Relaxed structures from a DFT study of HexSH adsorbed on Si(100)-(2×1), with one H on each dimer atom

They can include metastable forms and reference structures, such as a clean host or a free molecule. Learned potentials proposed many of the starting structures, and made any amorphous part.

A slab (C6H38SSi56), relaxed in r2SCAN+rVV10 with the first 32 atoms held:
101
Lattice="10.8715 0 0 0 10.8715 0 0 0 34" pbc="T T F"
H 0.806 0.806 5.006
H 6.239 0.804 5
H 1.912 1.912 5.006
H 7.35 1.914 5
H 3.524 3.524 5.006
H 8.957 3.522 5
H 4.63 4.63 5.006
H 10.068 4.632 5
H 0.804 6.239 5
H 6.242 6.242 5.006
H 7.348 7.348 5.006
H 1.914 7.35 5
H 3.522 8.957 5
H 8.959 8.959 5.006
H 4.632 10.068 5
H 10.066 10.066 5.006
Si 0 0 5.928
Si 5.436 0 5.928
Si 2.718 2.718 5.928
Si 8.154 2.718 5.928
Si 0 5.436 5.928
Si 5.436 5.436 5.928
Si 2.718 8.154 5.928
Si 8.154 8.154 5.928
Si 4.077 1.359 7.287
Si 9.513 1.359 7.287
Si 1.359 4.077 7.287
Si 6.795 4.077 7.287
Si 4.077 6.795 7.287
Si 9.513 6.795 7.287
Si 1.359 9.513 7.287
Si 6.795 9.513 7.287
Si 8.131 0.023 8.642
Si 5.458 2.696 8.643
Si 10.85 2.74 8.644
Si 8.177 5.413 8.644
Si 2.695 5.461 8.643
Si 0.025 8.13 8.643
Si 5.411 8.178 8.644
Si 2.741 10.848 8.645
Si 1.359 1.357 9.921
Si 4.077 4.081 9.917
Si 6.792 6.795 9.917
Si 9.513 9.512 9.914
Si 6.792 1.356 10.081
Si 9.515 4.077 10.082
Si 1.364 6.798 10.086
Si 4.074 9.51 10.088
Si 2.718 2.723 11.232
Si 5.432 5.441 11.237
Si 8.152 8.155 11.228
Si 0.002 10.864 11.234
Si 8.152 2.716 11.476
Si 0.006 5.438 11.481
Si 2.721 8.152 11.498
Si 5.434 10.869 11.485
Si 9.584 1.28 12.714
Si 4.002 1.439 12.721
Si 1.439 4.007 12.727
Si 6.721 4.15 12.715
Si 4.156 6.718 12.744
Si 9.439 6.872 12.714
Si 6.87 9.433 12.725
Si 1.281 9.584 12.738
Si 2.199 0.524 13.926
Si 0.493 2.219 13.93
Si 4.938 3.223 13.942
Si 7.659 5.933 13.932
Si 5.962 7.636 13.947
Si 10.355 8.658 13.945
Si 8.658 10.366 13.94
Si 3.231 4.923 13.955
H 2.581 0.18 15.322
H 0.101 2.586 15.324
H 5.335 2.842 15.331
H 8.04 5.553 15.325
H 10.703 8.263 15.34
H 8.283 10.747 15.335
H 2.856 5.292 15.351
H 5.626 8.004 15.353
H 3.011 2.456 16.303
S 2.951 8.509 16.293
H 1.095 9.827 16.873
H 1.796 3.455 17.072
H 3.371 7.488 17.06
H 1.217 1.104 17.263
C 2.596 2.737 17.28
H 3.659 0.231 17.381
C 1.734 9.179 17.478
H 4.032 4.327 17.615
H 1.109 8.356 17.824
C 1.992 1.496 17.931
C 3.683 3.415 18.104
C 3.006 0.398 18.247
H 4.55 2.767 18.241
C 2.354 9.945 18.642
H 1.477 1.782 18.856
H 3.657 0.728 19.06
H 3.31 3.688 19.096
H 3.085 9.299 19.136
H 1.563 10.139 19.378

A slab (C6H38SSi56), relaxed in r2SCAN+rVV10 with the first 32 atoms held:
101
Lattice="10.8715 0 0 0 10.8715 0 0 0 34" pbc="T T F"
H 0.806 0.806 5.006
H 6.239 0.804 5
H 1.912 1.912 5.006
H 7.35 1.914 5
H 3.524 3.524 5.006
H 8.957 3.522 5
H 4.63 4.63 5.006
H 10.068 4.632 5
H 0.804 6.239 5
H 6.242 6.242 5.006
H 7.348 7.348 5.006
H 1.914 7.35 5
H 3.522 8.957 5
H 8.959 8.959 5.006
H 4.632 10.068 5
H 10.066 10.066 5.006
Si 0 0 5.928
Si 5.436 0 5.928
Si 2.718 2.718 5.928
Si 8.154 2.718 5.928
Si 0 5.436 5.928
Si 5.436 5.436 5.928
Si 2.718 8.154 5.928
Si 8.154 8.154 5.928
Si 4.077 1.359 7.287
Si 9.513 1.359 7.287
Si 1.359 4.077 7.287
Si 6.795 4.077 7.287
Si 4.077 6.795 7.287
Si 9.513 6.795 7.287
Si 1.359 9.513 7.287
Si 6.795 9.513 7.287
Si 8.131 0.022 8.644
Si 5.46 2.693 8.643
Si 10.849 2.742 8.643
Si 8.178 5.414 8.644
Si 2.693 5.459 8.643
Si 0.022 8.131 8.645
Si 5.415 8.176 8.644
Si 2.744 10.848 8.643
Si 1.362 1.36 9.914
Si 4.077 4.076 9.914
Si 6.797 6.796 9.921
Si 9.511 9.511 9.921
Si 6.797 1.357 10.085
Si 9.514 4.079 10.085
Si 1.357 6.794 10.085
Si 4.08 9.512 10.084
Si 0.004 0.002 11.227
Si 2.719 2.718 11.232
Si 5.436 5.432 11.228
Si 8.154 8.153 11.244
Si 8.154 2.719 11.483
Si 10.87 5.437 11.491
Si 2.72 8.152 11.48
Si 5.44 10.87 11.489
Si 9.595 1.286 12.718
Si 4.003 1.437 12.724
Si 1.439 4 12.726
Si 6.721 4.155 12.722
Si 4.156 6.717 12.718
Si 9.433 6.869 12.739
Si 6.87 9.434 12.74
Si 1.286 9.589 12.716
Si 2.214 0.504 13.938
Si 0.513 2.207 13.942
Si 4.933 3.225 13.943
Si 3.23 4.93 13.941
Si 10.375 8.662 13.944
Si 8.674 10.367 13.938
Si 7.638 5.94 13.953
Si 5.937 7.64 13.952
H 2.589 0.123 15.334
H 0.144 2.577 15.34
H 5.309 2.845 15.338
H 2.853 5.309 15.337
H 8.003 5.536 15.335
H 5.513 8.01 15.334
H 10.787 8.296 15.332
H 8.312 10.784 15.325
H 8.217 2.842 15.923
H 9.272 3.97 16.776
C 8.464 3.248 16.909
H 9.03 9.137 16.95
H 7.445 0.721 17.112
H 6.435 9.67 17.062
S 8.234 8.081 17.176
H 7.587 3.794 17.267
H 9.736 1.613 17.492
C 6.812 9.007 17.843
C 8.852 2.138 17.873
H 6.052 8.24 18.001
C 7.733 1.127 18.088
H 6.843 1.638 18.476
H 9.083 10.441 18.712
H 9.147 2.567 18.837
C 8.125 10.868 19.032
C 7.088 9.754 19.143
H 6.137 10.18 19.485
H 7.404 9.033 19.902
H 8.307 0.408 20.029

A slab (C6H38SSi56), relaxed in r2SCAN+rVV10 with the first 32 atoms held:
101
Lattice="10.8715 0 0 0 10.8715 0 0 0 34" pbc="T T F"
H 0.806 0.806 5.006
H 6.239 0.804 5
H 1.912 1.912 5.006
H 7.35 1.914 5
H 3.524 3.524 5.006
H 8.957 3.522 5
H 4.63 4.63 5.006
H 10.068 4.632 5
H 0.804 6.239 5
H 6.242 6.242 5.006
H 7.348 7.348 5.006
H 1.914 7.35 5
H 3.522 8.957 5
H 8.959 8.959 5.006
H 4.632 10.068 5
H 10.066 10.066 5.006
Si 0 0 5.928
Si 5.436 0 5.928
Si 2.718 2.718 5.928
Si 8.154 2.718 5.928
Si 0 5.436 5.928
Si 5.436 5.436 5.928
Si 2.718 8.154 5.928
Si 8.154 8.154 5.928
Si 4.077 1.359 7.287
Si 9.513 1.359 7.287
Si 1.359 4.077 7.287
Si 6.795 4.077 7.287
Si 4.077 6.795 7.287
Si 9.513 6.795 7.287
Si 1.359 9.513 7.287
Si 6.795 9.513 7.287
Si 8.132 0.023 8.643
Si 5.458 2.696 8.643
Si 10.85 2.739 8.644
Si 8.177 5.413 8.644
Si 2.695 5.461 8.643
Si 0.026 8.13 8.644
Si 5.411 8.177 8.644
Si 2.741 10.847 8.645
Si 1.359 1.356 9.921
Si 4.078 4.081 9.917
Si 6.792 6.795 9.917
Si 9.516 9.513 9.917
Si 6.793 1.356 10.081
Si 9.515 4.077 10.082
Si 1.366 6.801 10.087
Si 4.074 9.509 10.088
Si 2.718 2.722 11.23
Si 5.433 5.44 11.238
Si 8.153 8.155 11.227
Si 0.006 10.863 11.24
Si 8.153 2.716 11.476
Si 0.006 5.44 11.479
Si 2.721 8.155 11.503
Si 5.434 10.868 11.484
Si 9.584 1.28 12.715
Si 4.002 1.438 12.718
Si 1.438 4.008 12.722
Si 6.722 4.149 12.717
Si 4.158 6.719 12.746
Si 9.44 6.873 12.713
Si 6.871 9.433 12.724
Si 1.285 9.587 12.751
Si 2.202 0.533 13.936
Si 0.495 2.222 13.927
Si 4.936 3.219 13.94
Si 3.232 4.919 13.949
Si 7.662 5.932 13.931
Si 5.966 7.635 13.947
Si 10.353 8.658 13.947
Si 8.657 10.366 13.941
H 2.582 0.219 15.343
H 0.11 2.587 15.323
H 5.321 2.837 15.332
H 2.856 5.279 15.347
H 8.046 5.555 15.325
H 10.691 8.259 15.344
H 8.28 10.747 15.335
H 5.635 8.005 15.353
S 2.943 8.485 16.215
H 3.039 2.62 16.785
H 3.374 7.426 16.922
H 1.103 9.781 16.893
H 0.812 3.725 17.247
H 1.248 1.103 17.434
C 1.735 9.082 17.447
H 3.631 0.149 17.456
H 2.153 4.807 17.613
H 1.101 8.244 17.735
C 2.641 2.695 17.804
C 1.676 3.869 17.901
C 1.999 1.366 18.189
C 3.011 0.236 18.356
H 3.506 2.877 18.452
C 2.371 9.754 18.658
H 1.303 3.981 18.922
H 1.45 1.49 19.131
H 3.113 9.073 19.085
H 3.694 0.501 19.17
H 1.594 9.885 19.422

A slab (C6H38SSi56), relaxed in r2SCAN+rVV10 with the first 32 atoms held:
101
Lattice="10.8715 0 0 0 10.8715 0 0 0 34" pbc="T T F"
H 0.806 0.806 5.006
H 6.239 0.804 5
H 1.912 1.912 5.006
H 7.35 1.914 5
H 3.524 3.524 5.006
H 8.957 3.522 5
H 4.63 4.63 5.006
H 10.068 4.632 5
H 0.804 6.239 5
H 6.242 6.242 5.006
H 7.348 7.348 5.006
H 1.914 7.35 5
H 3.522 8.957 5
H 8.959 8.959 5.006
H 4.632 10.068 5
H 10.066 10.066 5.006
Si 0 0 5.928
Si 5.436 0 5.928
Si 2.718 2.718 5.928
Si 8.154 2.718 5.928
Si 0 5.436 5.928
Si 5.436 5.436 5.928
Si 2.718 8.154 5.928
Si 8.154 8.154 5.928
Si 4.077 1.359 7.287
Si 9.513 1.359 7.287
Si 1.359 4.077 7.287
Si 6.795 4.077 7.287
Si 4.077 6.795 7.287
Si 9.513 6.795 7.287
Si 1.359 9.513 7.287
Si 6.795 9.513 7.287
Si 8.132 0.023 8.643
Si 5.459 2.696 8.643
Si 10.849 2.739 8.644
Si 8.176 5.413 8.643
Si 2.695 5.461 8.643
Si 0.025 8.131 8.644
Si 5.411 8.177 8.643
Si 2.741 10.847 8.644
Si 1.358 1.355 9.918
Si 4.078 4.081 9.916
Si 6.791 6.794 9.916
Si 9.517 9.514 9.918
Si 6.795 1.358 10.082
Si 9.513 4.077 10.082
Si 1.363 6.799 10.086
Si 4.073 9.51 10.086
Si 2.717 2.72 11.224
Si 5.432 5.441 11.239
Si 8.153 8.154 11.225
Si 0.007 10.864 11.242
Si 8.153 2.717 11.481
Si 0.003 5.438 11.479
Si 2.72 8.153 11.499
Si 5.435 10.87 11.48
Si 9.587 1.282 12.721
Si 4.002 1.44 12.713
Si 1.438 4.003 12.716
Si 6.718 4.151 12.721
Si 4.152 6.719 12.744
Si 9.436 6.872 12.713
Si 6.871 9.434 12.718
Si 1.286 9.583 12.749
Si 2.207 0.527 13.931
Si 0.501 2.221 13.935
Si 4.929 3.222 13.941
Si 3.224 4.921 13.947
Si 7.655 5.937 13.935
Si 5.959 7.641 13.942
Si 10.353 8.657 13.944
Si 8.656 10.364 13.939
H 2.601 0.198 15.331
H 0.127 2.594 15.333
H 5.313 2.834 15.331
H 2.829 5.275 15.337
H 8.038 5.563 15.33
H 5.627 8.019 15.347
H 10.688 8.257 15.34
H 8.274 10.74 15.334
H 3.631 9.229 16.178
S 2.919 8.105 16.361
H 2.552 3.048 16.652
H 1.158 9.629 16.963
H 2.066 0.687 17.388
H 4.398 1.571 17.477
H 3.777 3.996 17.493
C 1.661 8.808 17.478
C 3.023 3.218 17.625
H 0.928 8.005 17.582
C 3.622 1.928 18.164
H 4.032 10.117 18.188
C 2.581 0.831 18.344
H 2.252 3.608 18.296
C 2.188 9.224 18.847
C 3.178 10.384 18.822
H 1.812 1.163 19.052
H 4.125 2.117 19.119
H 2.651 8.355 19.321
H 1.323 9.502 19.464
H 3.59 10.52 19.827
